Relaxed surfaces of CTa2As2 (R-3m)

Miller indices refer to the conventional cell with roughly a = 3.3 Å, c = 24.8 Å. A slab's termination, or an adsorbate's site, needn't be the most stable one. Unless it was free, the lattice is the bulk crystal's, which may come from another functional.

A (0001) slab (4 As, 2 C and 4 Ta atoms), relaxed in r2SCAN+rVV10:
10
Lattice="3.3727 0 0 -1.6863 2.9208 0 0 0 28.6021" pbc="T T F"
As 0 0 7.223
Ta 0 1.947 9.136
C 1.686 0.974 10.25
Ta 0 0 11.398
As 0 1.947 13.105
As 0 1.947 15.497
Ta 1.686 0.974 17.204
C 0 0 18.352
Ta 0 1.947 19.466
As 1.686 0.974 21.379
